Relaxed structures from a DFT study of a free-standing (110) film of 2 cation layers cut from non-polar orthorhombic (Pbcn) ZrO2; indexed on a 5.0 × 5.6 × 5.2 Å cell, bare

They can include metastable forms, forms that only their symmetry keeps from distorting, and reference structures, such as a clean host or a free molecule. Many lattices were held, and may come from another functional. Learned potentials proposed many of the starting structures, and made any amorphous part.

A film (16 O and 8 Zr atoms), relaxed in r2SCAN+rVV10:
24
Lattice="5.183 0 0 0 7.5377 0 0 0 20.3" pbc="T T F"
O 0.426 1.62 6.984
O 2.838 4.603 7.354
O 3.164 0.501 7.588
Zr 4.085 2.684 7.715
O 0.079 4.303 7.897
Zr 4.01 6.141 7.868
Zr 1.382 0.925 8.568
O 0.68 6.58 8.638
O 2.469 2.702 9.079
Zr 1.598 4.622 9.222
O 4.921 2.032 9.475
O 3.151 5.987 9.607
O 2.009 0.754 10.693
O 0.241 4.711 10.824
Zr 3.563 2.118 11.077
O 2.692 4.04 11.222
O 4.48 0.162 11.662
Zr 3.78 5.817 11.732
Zr 1.151 0.6 12.432
O 5.082 2.439 12.401
Zr 1.075 4.058 12.584
O 1.998 6.241 12.712
O 2.323 2.138 12.947
O 4.735 5.123 13.316

A film (16 O and 8 Zr atoms), relaxed in r2SCAN+rVV10 with its symmetry held:
24
Lattice="5.183 0 0 0 7.5377 0 0 0 20.1" pbc="T T F"
O 0.185 1.334 7.018
O 2.406 5.103 7.018
O 2.888 0.584 7.554
O 4.887 4.353 7.554
Zr 3.956 2.53 7.658
Zr 3.819 6.299 7.658
Zr 1.229 0.936 8.718
O 2.187 2.848 8.702
Zr 1.363 4.705 8.718
O 0.404 6.617 8.702
O 4.762 2.122 9.432
O 3.012 5.891 9.432
O 2.171 0.862 10.668
O 0.421 4.631 10.668
O 4.779 0.136 11.398
Zr 3.82 2.048 11.382
O 2.996 3.905 11.398
Zr 3.954 5.816 11.382
Zr 1.364 0.454 12.442
Zr 1.227 4.223 12.442
O 0.296 2.4 12.546
O 2.295 6.169 12.546
O 2.777 1.65 13.082
O 4.998 5.419 13.082
